Relaxed structures from a DFT study of Zr(OEt)4 adsorbed on bare Cu(111)

They can include metastable forms and reference structures, such as a clean host or a free molecule. Learned potentials proposed many of the starting structures, and made any amorphous part.

A slab (C8Cu108H20O4Zr), relaxed in r2SCAN+rVV10 with the first 54 atoms held:
141
Lattice="13.0813 0 0 -6.5407 11.3288 0 0 0 30" pbc="T T F"
Cu 2.907 0 5
Cu 7.267 0 5
Cu 11.628 0 5
Cu 0.727 1.259 5
Cu 5.087 1.259 5
Cu 9.448 1.259 5
Cu -1.454 2.518 5
Cu 2.907 2.518 5
Cu 7.267 2.518 5
Cu 0.727 3.776 5
Cu 5.087 3.776 5
Cu 9.448 3.776 5
Cu -1.454 5.035 5
Cu 2.907 5.035 5
Cu 7.267 5.035 5
Cu -3.634 6.294 5
Cu 0.727 6.294 5
Cu 5.087 6.294 5
Cu -1.454 7.553 5
Cu 2.907 7.553 5
Cu 7.267 7.553 5
Cu -3.634 8.811 5
Cu 0.727 8.811 5
Cu 5.087 8.811 5
Cu -5.814 10.07 5
Cu -1.454 10.07 5
Cu 2.907 10.07 5
Cu 1.454 0 7.056
Cu 5.814 0 7.056
Cu 10.174 0 7.056
Cu -0.727 1.259 7.056
Cu 3.634 1.259 7.056
Cu 7.994 1.259 7.056
Cu 1.454 2.518 7.056
Cu 5.814 2.518 7.056
Cu 10.174 2.518 7.056
Cu -0.727 3.776 7.056
Cu 3.634 3.776 7.056
Cu 7.994 3.776 7.056
Cu -2.907 5.035 7.056
Cu 1.454 5.035 7.056
Cu 5.814 5.035 7.056
Cu -0.727 6.294 7.056
Cu 3.634 6.294 7.056
Cu 7.994 6.294 7.056
Cu -2.907 7.553 7.056
Cu 1.454 7.553 7.056
Cu 5.814 7.553 7.056
Cu -5.087 8.811 7.056
Cu -0.727 8.811 7.056
Cu 3.634 8.811 7.056
Cu -2.907 10.07 7.056
Cu 1.454 10.07 7.056
Cu 5.814 10.07 7.056
Cu 8.721 0.001 9.138
Cu 2.178 1.245 9.099
Cu 6.531 1.243 9.098
Cu 10.871 1.24 9.112
Cu -0.001 2.502 9.085
Cu 4.354 2.504 9.099
Cu 8.717 2.481 9.103
Cu -2.175 3.781 9.097
Cu 2.175 3.764 9.095
Cu 6.537 3.764 9.096
Cu -0.025 5.02 9.135
Cu 4.356 5.021 9.098
Cu 8.705 5.032 9.074
Cu -2.181 6.262 9.136
Cu 2.174 6.277 9.092
Cu 6.529 6.286 9.099
Cu -0.009 7.537 9.095
Cu 4.351 7.539 9.097
Cu 8.715 7.541 9.097
Cu -2.19 8.797 9.094
Cu 2.17 8.795 9.093
Cu 6.535 8.8 9.097
Cu -4.369 10.06 9.098
Cu -0.008 10.052 9.092
Cu 4.352 10.055 9.096
Cu -2.187 11.313 9.098
Cu 6.533 11.318 9.094
Cu 0.72 1.236 11.133
Cu 5.071 1.237 11.139
Cu 2.904 2.494 11.143
Cu 7.233 2.505 11.123
Cu 11.629 2.494 11.081
Cu 0.746 3.741 11.126
Cu 5.071 3.76 11.139
Cu 9.419 3.776 11.051
Cu 2.9 5.016 11.137
Cu 7.252 5.02 11.134
Cu 0.737 6.29 11.12
Cu 5.075 6.274 11.14
Cu 9.41 6.284 11.133
Cu 2.901 7.528 11.14
Cu 7.251 7.537 11.142
Cu -1.46 7.553 11.124
Cu -3.647 8.795 11.132
Cu 0.718 8.794 11.137
Cu 5.081 8.784 11.133
Cu 2.898 10.028 11.121
Cu 7.263 10.049 11.14
Cu -1.47 10.053 11.14
Cu -3.644 11.309 11.141
Cu 0.694 11.298 11.126
Cu 5.098 11.293 11.122
Cu 9.441 1.243 11.279
Cu -1.468 5.01 11.284
O 9.506 1.448 13.278
O -1.422 4.79 13.287
H -1.699 7.47 13.591
H 3.498 10.134 13.576
H 0.252 5.913 13.69
H 7.973 0.193 13.826
H 6.571 2.94 13.839
Zr 10.31 3.292 13.808
H 7.314 5.332 13.758
H 0.105 1.081 14.063
C 8.935 0.542 14.225
H 0.757 2.716 14.232
C -0.701 5.648 14.172
C -1.496 6.891 14.501
C 3.322 10.709 14.494
O 8.809 4.198 14.576
C 7.498 4.707 14.647
C 6.483 3.588 14.717
H 5.468 3.995 14.729
C 0.491 1.809 14.783
H 4.287 11.064 14.862
H -2.454 6.629 14.956
H -0.468 5.084 15.083
H 8.729 1.089 15.155
H 1.401 1.399 15.226
H -0.939 7.532 15.188
H 2.886 10.034 15.235
O 11.362 2.654 15.29
H 7.426 5.357 15.526
H 6.629 2.982 15.614
C -0.545 2.112 15.848
H 12.271 1.2 16.397
H -0.146 2.826 16.579

A slab (C8Cu108H20O4Zr), relaxed in r2SCAN+rVV10 with the first 54 atoms held:
141
Lattice="13.0813 0 0 -6.5407 11.3288 0 0 0 30" pbc="T T F"
Cu 2.907 0 5
Cu 7.267 0 5
Cu 11.628 0 5
Cu 0.727 1.259 5
Cu 5.087 1.259 5
Cu 9.448 1.259 5
Cu -1.454 2.518 5
Cu 2.907 2.518 5
Cu 7.267 2.518 5
Cu 0.727 3.776 5
Cu 5.087 3.776 5
Cu 9.448 3.776 5
Cu -1.454 5.035 5
Cu 2.907 5.035 5
Cu 7.267 5.035 5
Cu -3.634 6.294 5
Cu 0.727 6.294 5
Cu 5.087 6.294 5
Cu -1.454 7.553 5
Cu 2.907 7.553 5
Cu 7.267 7.553 5
Cu -3.634 8.811 5
Cu 0.727 8.811 5
Cu 5.087 8.811 5
Cu -5.814 10.07 5
Cu -1.454 10.07 5
Cu 2.907 10.07 5
Cu 1.454 0 7.056
Cu 5.814 0 7.056
Cu 10.174 0 7.056
Cu -0.727 1.259 7.056
Cu 3.634 1.259 7.056
Cu 7.994 1.259 7.056
Cu 1.454 2.518 7.056
Cu 5.814 2.518 7.056
Cu 10.174 2.518 7.056
Cu -0.727 3.776 7.056
Cu 3.634 3.776 7.056
Cu 7.994 3.776 7.056
Cu -2.907 5.035 7.056
Cu 1.454 5.035 7.056
Cu 5.814 5.035 7.056
Cu -0.727 6.294 7.056
Cu 3.634 6.294 7.056
Cu 7.994 6.294 7.056
Cu -2.907 7.553 7.056
Cu 1.454 7.553 7.056
Cu 5.814 7.553 7.056
Cu -5.087 8.811 7.056
Cu -0.727 8.811 7.056
Cu 3.634 8.811 7.056
Cu -2.907 10.07 7.056
Cu 1.454 10.07 7.056
Cu 5.814 10.07 7.056
Cu 4.359 0.007 9.111
Cu 2.172 1.245 9.098
Cu 10.9 1.246 9.101
Cu 6.511 1.255 9.105
Cu -0.008 2.504 9.099
Cu 4.36 2.489 9.139
Cu 8.714 2.501 9.096
Cu 2.171 3.765 9.092
Cu 6.533 3.764 9.1
Cu 10.892 3.759 9.098
Cu -0.011 5.02 9.091
Cu 4.352 5.023 9.094
Cu 8.717 5.021 9.097
Cu -2.187 6.277 9.094
Cu 2.171 6.283 9.095
Cu 6.533 6.281 9.098
Cu 4.352 7.543 9.094
Cu 8.711 7.533 9.099
Cu -0.001 7.555 9.135
Cu -2.194 8.793 9.083
Cu 2.154 8.802 9.137
Cu 6.538 8.797 9.098
Cu 0.001 10.038 9.094
Cu -4.365 10.054 9.095
Cu 4.355 10.055 9.097
Cu 2.186 11.32 9.075
Cu 6.535 11.313 9.098
Cu 0.709 1.239 11.141
Cu 9.441 1.244 11.14
Cu 2.872 2.506 11.125
Cu 7.279 2.512 11.129
Cu 11.617 2.498 11.143
Cu 0.709 3.753 11.143
Cu 5.08 3.779 11.125
Cu 9.443 3.759 11.143
Cu -1.468 5.012 11.136
Cu 2.896 5.012 11.132
Cu 7.264 5.023 11.134
Cu 0.716 6.249 11.117
Cu 5.083 6.28 11.137
Cu 9.431 6.271 11.145
Cu -1.496 7.518 11.125
Cu 2.912 7.521 11.125
Cu 7.259 7.535 11.143
Cu -3.648 8.79 11.138
Cu 5.082 8.793 11.133
Cu -1.475 10.04 11.075
Cu 7.252 10.046 11.143
Cu 2.92 10.071 11.134
Cu -3.669 11.301 11.125
Cu 0.744 11.316 11.053
Cu 5.085 11.313 11.143
Cu 5.086 1.236 11.28
Cu 0.716 8.801 11.283
O 5.136 1.046 13.278
O 0.509 8.854 13.281
H 5.348 3.742 13.54
H 0.444 6.824 13.62
H 2.848 7.534 13.587
H 3.445 2.13 13.726
Zr -0.154 10.774 13.759
H 9.108 1.689 13.877
H -3.732 10.53 13.946
H 3.748 10.809 13.921
C 0.771 7.741 14.135
C 4.422 1.897 14.175
H -2.337 8.474 14.269
C 5.195 3.163 14.46
C 2.237 7.656 14.491
O 7.846 0.281 14.674
C 10.25 0.118 14.81
H 11.168 0.711 14.836
C 9.042 1.026 14.754
H -4.603 9.283 14.844
H 6.177 2.932 14.879
C -3.756 9.971 14.888
H 0.159 7.851 15.038
H 2.565 8.563 15.001
H 4.238 1.338 15.1
H 2.424 6.796 15.138
C -2.464 9.204 15.084
O -1.346 10.075 15.121
H 4.649 3.796 15.164
H 8.992 1.662 15.645
H -3.917 10.675 15.705
H 3.678 10.81 15.696
H -2.489 8.643 16.025

A slab (C8Cu108H20O4Zr), relaxed in r2SCAN+rVV10 with the first 54 atoms held:
141
Lattice="13.0813 0 0 -6.5407 11.3288 0 0 0 30" pbc="T T F"
Cu 2.907 0 5
Cu 7.267 0 5
Cu 11.628 0 5
Cu 0.727 1.259 5
Cu 5.087 1.259 5
Cu 9.448 1.259 5
Cu -1.454 2.518 5
Cu 2.907 2.518 5
Cu 7.267 2.518 5
Cu 0.727 3.776 5
Cu 5.087 3.776 5
Cu 9.448 3.776 5
Cu -1.454 5.035 5
Cu 2.907 5.035 5
Cu 7.267 5.035 5
Cu -3.634 6.294 5
Cu 0.727 6.294 5
Cu 5.087 6.294 5
Cu -1.454 7.553 5
Cu 2.907 7.553 5
Cu 7.267 7.553 5
Cu -3.634 8.811 5
Cu 0.727 8.811 5
Cu 5.087 8.811 5
Cu -5.814 10.07 5
Cu -1.454 10.07 5
Cu 2.907 10.07 5
Cu 1.454 0 7.056
Cu 5.814 0 7.056
Cu 10.174 0 7.056
Cu -0.727 1.259 7.056
Cu 3.634 1.259 7.056
Cu 7.994 1.259 7.056
Cu 1.454 2.518 7.056
Cu 5.814 2.518 7.056
Cu 10.174 2.518 7.056
Cu -0.727 3.776 7.056
Cu 3.634 3.776 7.056
Cu 7.994 3.776 7.056
Cu -2.907 5.035 7.056
Cu 1.454 5.035 7.056
Cu 5.814 5.035 7.056
Cu -0.727 6.294 7.056
Cu 3.634 6.294 7.056
Cu 7.994 6.294 7.056
Cu -2.907 7.553 7.056
Cu 1.454 7.553 7.056
Cu 5.814 7.553 7.056
Cu -5.087 8.811 7.056
Cu -0.727 8.811 7.056
Cu 3.634 8.811 7.056
Cu -2.907 10.07 7.056
Cu 1.454 10.07 7.056
Cu 5.814 10.07 7.056
Cu 2.204 11.318 9.048
Cu 4.363 0.005 9.12
Cu 2.171 1.242 9.098
Cu 10.9 1.249 9.1
Cu 6.522 1.266 9.084
Cu -0.007 2.505 9.1
Cu 4.356 2.495 9.121
Cu 8.691 2.498 9.138
Cu 2.169 3.764 9.095
Cu 6.538 3.751 9.124
Cu 10.889 3.757 9.098
Cu -0.013 5.02 9.094
Cu 4.348 5.031 9.085
Cu 8.716 5.021 9.098
Cu -2.187 6.274 9.093
Cu 2.168 6.284 9.095
Cu 6.533 6.28 9.097
Cu 4.35 7.546 9.094
Cu 8.712 7.534 9.101
Cu -0.001 7.555 9.14
Cu -2.195 8.794 9.095
Cu 2.153 8.803 9.137
Cu 6.54 8.797 9.098
Cu -0.014 10.025 9.07
Cu -4.363 10.057 9.099
Cu 4.361 10.055 9.098
Cu 6.537 11.314 9.099
Cu 0.765 11.281 10.952
Cu 0.713 1.241 11.139
Cu 9.446 1.224 11.146
Cu 2.88 2.501 11.129
Cu 11.615 2.497 11.142
Cu 0.708 3.753 11.143
Cu 5.043 3.804 11.096
Cu 9.441 3.757 11.146
Cu -1.469 5.009 11.14
Cu 2.883 5.018 11.134
Cu 7.262 5.026 11.131
Cu 0.71 6.255 11.125
Cu 5.081 6.287 11.136
Cu 9.434 6.271 11.144
Cu -1.49 7.516 11.127
Cu 2.91 7.521 11.129
Cu 7.261 7.537 11.145
Cu -3.645 8.791 11.141
Cu 5.085 8.793 11.134
Cu 7.262 10.048 11.14
Cu -1.47 10.053 11.113
Cu 2.928 10.068 11.136
Cu -3.652 11.309 11.147
Cu 5.093 11.312 11.144
Cu 5.077 1.218 11.227
Cu 7.264 2.49 11.248
Cu 0.718 8.794 11.287
O 6.199 1.771 12.994
O 0.626 9.121 13.28
H 5.022 3.423 13.392
H 2.661 7.376 13.628
Zr 0.343 11.152 13.634
H 3.082 0.357 13.805
H 0.178 7.192 13.832
C 5.686 2.733 13.939
H 7.413 4.013 13.852
H 4.236 10.696 13.86
H 9.811 1.679 13.956
H -2.431 9.426 14.139
C 0.711 8.063 14.237
C 2.152 7.721 14.537
C 6.806 3.497 14.603
O 8.416 0.348 14.664
H 5.071 2.199 14.671
H 11.764 0.454 14.846
C 9.678 0.971 14.788
H -4.48 10.647 14.805
O -1.13 10.859 14.849
C -3.523 11.172 14.771
C 4.255 11.28 14.786
H 2.685 8.595 14.915
C -2.378 10.195 14.925
H 0.189 8.38 15.149
H 7.454 2.827 15.171
H 6.396 4.246 15.284
H 2.211 6.92 15.278
H 3.036 0.594 15.563
H 4.162 10.596 15.632
H 9.684 1.549 15.72
H -2.435 9.685 15.894

A slab (C8Cu108H20O4Zr), relaxed in r2SCAN+rVV10 with the first 54 atoms held:
141
Lattice="13.0813 0 0 -6.5407 11.3288 0 0 0 30" pbc="T T F"
Cu 2.907 0 5
Cu 7.267 0 5
Cu 11.628 0 5
Cu 0.727 1.259 5
Cu 5.087 1.259 5
Cu 9.448 1.259 5
Cu -1.454 2.518 5
Cu 2.907 2.518 5
Cu 7.267 2.518 5
Cu 0.727 3.776 5
Cu 5.087 3.776 5
Cu 9.448 3.776 5
Cu -1.454 5.035 5
Cu 2.907 5.035 5
Cu 7.267 5.035 5
Cu -3.634 6.294 5
Cu 0.727 6.294 5
Cu 5.087 6.294 5
Cu -1.454 7.553 5
Cu 2.907 7.553 5
Cu 7.267 7.553 5
Cu -3.634 8.811 5
Cu 0.727 8.811 5
Cu 5.087 8.811 5
Cu -5.814 10.07 5
Cu -1.454 10.07 5
Cu 2.907 10.07 5
Cu 1.454 0 7.056
Cu 5.814 0 7.056
Cu 10.174 0 7.056
Cu -0.727 1.259 7.056
Cu 3.634 1.259 7.056
Cu 7.994 1.259 7.056
Cu 1.454 2.518 7.056
Cu 5.814 2.518 7.056
Cu 10.174 2.518 7.056
Cu -0.727 3.776 7.056
Cu 3.634 3.776 7.056
Cu 7.994 3.776 7.056
Cu -2.907 5.035 7.056
Cu 1.454 5.035 7.056
Cu 5.814 5.035 7.056
Cu -0.727 6.294 7.056
Cu 3.634 6.294 7.056
Cu 7.994 6.294 7.056
Cu -2.907 7.553 7.056
Cu 1.454 7.553 7.056
Cu 5.814 7.553 7.056
Cu -5.087 8.811 7.056
Cu -0.727 8.811 7.056
Cu 3.634 8.811 7.056
Cu -2.907 10.07 7.056
Cu 1.454 10.07 7.056
Cu 5.814 10.07 7.056
Cu 2.173 1.25 9.095
Cu 6.53 1.243 9.095
Cu 10.891 1.247 9.096
Cu -0.007 2.506 9.097
Cu 4.349 2.505 9.096
Cu 8.709 2.495 9.085
Cu 2.168 3.769 9.097
Cu 6.533 3.76 9.095
Cu 10.899 3.776 9.125
Cu -0.031 5.027 9.137
Cu 4.355 5.02 9.1
Cu 8.715 5.028 9.119
Cu -2.199 6.264 9.086
Cu 2.18 6.278 9.098
Cu 6.53 6.28 9.097
Cu 0.019 7.54 9.056
Cu 4.356 7.54 9.099
Cu 8.72 7.519 9.113
Cu -2.192 8.83 9.077
Cu 2.179 8.801 9.097
Cu 6.537 8.795 9.099
Cu -4.376 10.061 9.091
Cu -0.027 10.053 9.137
Cu 4.358 10.058 9.098
Cu -2.181 11.298 9.14
Cu 2.173 11.31 9.092
Cu 6.53 11.32 9.099
Cu -1.423 7.567 10.973
Cu 0.71 1.244 11.14
Cu 9.441 1.231 11.14
Cu 5.077 1.256 11.127
Cu 2.892 2.505 11.133
Cu 7.247 2.497 11.138
Cu 11.62 2.49 11.129
Cu 9.405 3.714 11.098
Cu 0.72 3.758 11.142
Cu 5.072 3.761 11.141
Cu 2.896 5.017 11.139
Cu 7.242 5.014 11.134
Cu 0.73 6.29 11.139
Cu 5.075 6.273 11.142
Cu 2.913 7.534 11.143
Cu 7.247 7.531 11.145
Cu -3.655 8.788 11.104
Cu 0.751 8.778 11.132
Cu 5.08 8.794 11.14
Cu 2.904 10.052 11.139
Cu 7.252 10.053 11.131
Cu -3.67 11.321 11.127
Cu 0.736 11.326 11.123
Cu 5.077 11.308 11.142
Cu -1.457 5.03 11.246
Cu 9.431 6.29 11.217
Cu -1.471 10.05 11.3
O -2.447 5.768 12.994
O -1.347 9.702 13.302
H 9.404 4.197 13.53
H 4.689 1.012 13.61
H -1.319 3.406 13.704
Zr -2.07 7.79 13.655
H 0.225 10.957 13.732
H 7.362 7.971 13.806
H -5.047 10.383 13.851
C 10.176 4.832 13.992
H 1.283 5.933 14.129
H 1.71 7.647 14.163
C -0.709 10.611 14.199
O -3.783 8.11 14.444
C 4.933 0.452 14.521
C -1.765 3.993 14.515
C 7.934 8.388 14.651
H 9.692 5.393 14.802
C 1.515 6.773 14.79
C -5.391 9.876 14.759
H -0.988 4.625 14.949
H 6.622 10.078 14.873
H 3.996 0.111 14.967
O -0.816 7.345 15.04
H -0.44 10.065 15.112
H 5.428 1.137 15.213
H 10.958 3.3 15.278
H 2.428 6.533 15.341
H 7.607 7.87 15.56
H -4.86 10.297 15.614
C 0.365 7.041 15.74
H 0.178 6.168 16.377
H 0.603 7.881 16.404

The free adsorbate (C8H20O4Zr), relaxed in r2SCAN+rVV10:
33
C8H20O4Zr
Zr -0.048 0.012 0.005
C -0.554 -3.716 -1.05
C -1.198 -2.537 -1.754
O -0.844 -1.327 -1.148
H -0.864 -3.751 -0.004
H -0.839 -4.656 -1.528
H 0.534 -3.63 -1.081
H -0.892 -2.513 -2.807
H -2.291 -2.638 -1.736
C 3.342 -0.76 1.827
C 1.999 -1.343 2.221
O 0.977 -0.879 1.386
H 3.319 0.329 1.893
H 3.59 -1.034 0.8
H 4.132 -1.13 2.484
H 1.761 -1.076 3.259
H 2.032 -2.438 2.168
C 1.122 3.524 -1.417
C 1.792 2.19 -1.688
O 1.133 1.146 -1.03
H 0.087 3.507 -1.762
H 1.122 3.74 -0.347
H 1.646 4.331 -1.933
H 2.837 2.218 -1.354
H 1.802 1.985 -2.765
C -3.841 0.975 0.615
C -2.644 1.661 1.244
O -1.443 1.089 0.81
H -3.798 1.056 -0.473
H -3.856 -0.084 0.878
H -4.772 1.431 0.959
H -2.643 2.728 0.989
H -2.699 1.589 2.338

A slab (C8Cu108H20O4Zr), relaxed in rev-vdW-DF2 with the first 54 atoms held:
141
Lattice="13.2553 0 0 -6.6277 11.4794 0 0 0 30.399" pbc="T T F"
Cu 2.946 0 5.066
Cu 7.364 0 5.066
Cu 11.783 0 5.066
Cu 0.737 1.276 5.066
Cu 5.155 1.276 5.066
Cu 9.574 1.276 5.066
Cu -1.473 2.551 5.066
Cu 2.946 2.551 5.066
Cu 7.364 2.551 5.066
Cu 0.737 3.826 5.066
Cu 5.155 3.826 5.066
Cu 9.574 3.826 5.066
Cu -1.473 5.102 5.066
Cu 2.946 5.102 5.066
Cu 7.364 5.102 5.066
Cu -3.682 6.378 5.066
Cu 0.737 6.378 5.066
Cu 5.155 6.378 5.066
Cu -1.473 7.654 5.066
Cu 2.946 7.654 5.066
Cu 7.364 7.654 5.066
Cu -3.682 8.928 5.066
Cu 0.737 8.928 5.066
Cu 5.155 8.928 5.066
Cu -5.891 10.204 5.066
Cu -1.473 10.204 5.066
Cu 2.946 10.204 5.066
Cu 1.473 0 7.15
Cu 5.891 0 7.15
Cu 10.309 0 7.15
Cu -0.737 1.276 7.15
Cu 3.682 1.276 7.15
Cu 8.1 1.276 7.15
Cu 1.473 2.551 7.15
Cu 5.891 2.551 7.15
Cu 10.309 2.551 7.15
Cu -0.737 3.826 7.15
Cu 3.682 3.826 7.15
Cu 8.1 3.826 7.15
Cu -2.946 5.102 7.15
Cu 1.473 5.102 7.15
Cu 5.891 5.102 7.15
Cu -0.737 6.378 7.15
Cu 3.682 6.378 7.15
Cu 8.1 6.378 7.15
Cu -2.946 7.654 7.15
Cu 1.473 7.654 7.15
Cu 5.891 7.654 7.15
Cu -5.155 8.928 7.15
Cu -0.737 8.928 7.15
Cu 3.682 8.928 7.15
Cu -2.946 10.204 7.15
Cu 1.473 10.204 7.15
Cu 5.891 10.204 7.15
Cu 2.204 1.258 9.218
Cu 6.615 1.256 9.216
Cu 11.014 1.254 9.233
Cu -0.005 2.531 9.205
Cu 4.409 2.534 9.218
Cu 8.831 2.511 9.224
Cu -2.207 3.825 9.22
Cu 2.202 3.811 9.213
Cu 6.621 3.81 9.213
Cu 4.411 5.084 9.218
Cu 8.82 5.093 9.194
Cu 2.202 6.357 9.21
Cu 6.615 6.366 9.217
Cu -0.011 7.634 9.213
Cu 4.407 7.636 9.217
Cu 8.829 7.637 9.216
Cu -2.221 8.91 9.212
Cu 2.196 8.909 9.211
Cu 6.62 8.912 9.217
Cu -4.429 10.189 9.218
Cu -0.01 10.182 9.21
Cu 4.408 10.185 9.215
Cu -2.218 11.461 9.218
Cu 6.618 11.465 9.212
Cu 8.836 -0.001 9.258
Cu -0.028 5.082 9.254
Cu -2.212 6.34 9.255
Cu 11.781 2.52 11.238
Cu 9.54 3.819 11.209
Cu 0.725 1.246 11.284
Cu 5.136 1.247 11.29
Cu 2.938 2.52 11.293
Cu 7.324 2.533 11.27
Cu 0.752 3.783 11.271
Cu 5.136 3.804 11.289
Cu 2.935 5.076 11.287
Cu 7.343 5.08 11.279
Cu 0.742 6.366 11.265
Cu 5.14 6.35 11.29
Cu 9.532 6.361 11.281
Cu -1.484 7.646 11.268
Cu 2.936 7.622 11.29
Cu 7.343 7.63 11.292
Cu -3.698 8.904 11.283
Cu 0.723 8.905 11.287
Cu 5.144 8.895 11.284
Cu -1.493 10.179 11.29
Cu 2.933 10.156 11.266
Cu 7.356 10.176 11.291
Cu 0.7 11.442 11.273
Cu 5.163 11.436 11.271
Cu -3.697 11.453 11.291
Cu 9.564 1.254 11.431
Cu -1.494 5.07 11.434
O 9.645 1.487 13.458
O -1.442 4.815 13.465
H 0.256 5.937 13.832
H 3.481 10.302 13.795
H -1.72 7.495 13.857
H 8.058 0.269 13.982
Zr 10.445 3.336 14.001
H 7.47 5.554 14.101
H 6.531 3.223 14.151
C -0.684 5.655 14.348
C 9.027 0.599 14.404
H 0.072 1.005 14.455
H 0.8 2.62 14.646
O 8.943 4.271 14.731
C -1.465 6.893 14.747
C 3.288 10.89 14.71
C 7.683 4.873 14.949
C 6.589 3.828 15.071
H 4.256 11.219 15.115
C 0.436 1.736 15.194
H 5.612 4.314 15.219
H -0.41 5.062 15.24
H 8.807 1.163 15.33
H -2.402 6.62 15.255
H -0.865 7.523 15.422
H 2.803 10.227 15.443
O 11.483 2.699 15.497
H 1.286 1.288 15.73
H 6.78 3.157 15.922
H 7.744 5.489 15.864
C -0.671 2.118 16.166
H 12.229 1.228 16.717
H -0.298 2.837 16.917

A slab (C8Cu108H20O4Zr), relaxed in vdW-DF2 with the first 54 atoms held:
141
Lattice="13.7917 0 0 -6.8958 11.9439 0 0 0 31.629" pbc="T T F"
Cu 3.065 0 5.271
Cu 7.662 0 5.271
Cu 12.259 0 5.271
Cu 0.766 1.327 5.271
Cu 5.363 1.327 5.271
Cu 9.961 1.327 5.271
Cu -1.533 2.655 5.271
Cu 3.065 2.655 5.271
Cu 7.662 2.655 5.271
Cu 0.767 3.981 5.271
Cu 5.363 3.981 5.271
Cu 9.961 3.981 5.271
Cu -1.533 5.308 5.271
Cu 3.065 5.308 5.271
Cu 7.662 5.308 5.271
Cu -3.831 6.636 5.271
Cu 0.766 6.636 5.271
Cu 5.363 6.636 5.271
Cu -1.533 7.963 5.271
Cu 3.065 7.963 5.271
Cu 7.662 7.963 5.271
Cu -3.831 9.289 5.271
Cu 0.767 9.289 5.271
Cu 5.363 9.289 5.271
Cu -6.13 10.617 5.271
Cu -1.533 10.617 5.271
Cu 3.065 10.617 5.271
Cu 1.533 0 7.439
Cu 6.13 0 7.439
Cu 10.726 0 7.439
Cu -0.766 1.327 7.439
Cu 3.831 1.327 7.439
Cu 8.428 1.327 7.439
Cu 1.533 2.655 7.439
Cu 6.13 2.655 7.439
Cu 10.726 2.655 7.439
Cu -0.766 3.981 7.439
Cu 3.831 3.981 7.439
Cu 8.428 3.981 7.439
Cu -3.065 5.308 7.439
Cu 1.533 5.308 7.439
Cu 6.13 5.308 7.439
Cu -0.767 6.636 7.439
Cu 3.831 6.636 7.439
Cu 8.428 6.636 7.439
Cu -3.065 7.963 7.439
Cu 1.533 7.963 7.439
Cu 6.13 7.963 7.439
Cu -5.363 9.289 7.439
Cu -0.767 9.289 7.439
Cu 3.831 9.289 7.439
Cu -3.065 10.617 7.439
Cu 1.533 10.617 7.439
Cu 6.13 10.617 7.439
Cu 2.287 1.3 9.589
Cu 6.877 1.295 9.583
Cu 11.452 1.295 9.608
Cu -0.012 2.623 9.574
Cu 4.582 2.626 9.588
Cu 9.183 2.604 9.6
Cu 2.287 3.956 9.579
Cu 6.881 3.958 9.578
Cu 11.487 3.967 9.6
Cu -0.041 5.275 9.632
Cu 4.582 5.281 9.588
Cu 9.171 5.287 9.562
Cu -2.307 6.582 9.632
Cu 2.284 6.604 9.579
Cu 6.876 6.615 9.586
Cu -0.017 7.933 9.581
Cu 4.579 7.936 9.588
Cu 9.18 7.939 9.582
Cu -2.318 9.261 9.581
Cu 2.277 9.259 9.579
Cu 6.881 9.264 9.587
Cu -4.614 10.591 9.589
Cu -0.016 10.583 9.579
Cu 4.58 10.587 9.582
Cu -2.314 11.914 9.589
Cu 2.294 11.939 9.638
Cu 6.883 11.92 9.579
Cu 7.598 2.623 11.716
Cu 12.258 2.6 11.697
Cu 0.784 3.917 11.723
Cu 9.909 3.964 11.682
Cu 3.044 5.267 11.749
Cu 7.627 5.273 11.739
Cu 0.762 6.608 11.723
Cu 9.9 6.612 11.73
Cu -1.553 7.942 11.725
Cu 5.342 9.24 11.747
Cu -3.857 9.25 11.746
Cu 3.043 10.55 11.72
Cu 0.716 11.89 11.73
Cu 5.369 11.877 11.722
Cu 0.749 1.279 11.751
Cu 5.333 1.282 11.753
Cu 3.05 2.605 11.756
Cu 5.331 3.945 11.75
Cu 5.338 6.593 11.753
Cu 3.045 7.916 11.752
Cu 7.628 7.926 11.754
Cu 0.743 9.249 11.75
Cu -1.563 10.575 11.753
Cu 7.646 10.572 11.754
Cu -3.856 11.901 11.754
Cu 9.943 1.291 11.905
Cu -1.568 5.257 11.909
O 10.043 1.615 14.043
O -1.617 4.93 14.056
H 0.103 6.035 14.417
H 8.432 0.398 14.534
H 3.582 10.874 14.457
H -1.848 7.621 14.553
Zr 10.783 3.481 14.667
H 6.762 3.471 14.808
H 7.771 5.777 14.831
C 9.373 0.723 14.991
C -0.809 5.755 14.954
H -0.199 1.027 15.225
C 3.354 11.466 15.347
H 0.621 2.583 15.437
O 9.238 4.433 15.359
C -1.571 7.001 15.41
C 7.979 5.065 15.638
C 6.857 4.029 15.743
H -0.52 5.142 15.815
H 4.296 11.792 15.795
H 9.122 1.292 15.895
H 5.904 4.528 15.941
H -2.483 6.727 15.946
C 0.189 1.731 15.967
H -0.942 7.6 16.076
H 2.833 10.822 16.061
O 11.807 2.847 16.209
H 0.986 1.234 16.527
H 7.057 3.324 16.554
H 8.081 5.627 16.572
C -0.923 2.188 16.918
H 12.44 1.332 17.451
H -0.531 2.884 17.666

The free adsorbate (C8H20O4Zr), relaxed in rev-vdW-DF2:
33
C8H20O4Zr
Zr -0.003 0.007 0.002
C -3.16 1.612 -2.009
C -1.672 1.829 -2.246
O -0.896 1.09 -1.339
H -3.754 2.196 -2.728
H -3.418 0.55 -2.124
H -3.437 1.926 -0.992
H -1.406 1.53 -3.277
H -1.425 2.902 -2.144
C 3.619 -1.717 -0.711
C 2.288 -1.982 -1.397
O 1.268 -1.178 -0.864
H 3.547 -1.929 0.366
H 3.914 -0.665 -0.835
H 4.408 -2.353 -1.139
H 2.008 -3.046 -1.281
H 2.375 -1.785 -2.481
C 3.227 1.618 1.882
C 1.753 1.934 2.09
O 0.939 1.161 1.247
H 3.427 0.558 2.093
H 3.522 1.824 0.844
H 3.851 2.23 2.55
H 1.565 3.006 1.892
H 1.47 1.742 3.142
C -3.685 -1.531 0.831
C -2.369 -1.766 1.558
O -1.32 -1.046 0.964
H -3.95 -0.464 0.849
H -3.607 -1.849 -0.218
H -4.497 -2.1 1.309
H -2.462 -1.461 2.617
H -2.119 -2.843 1.549
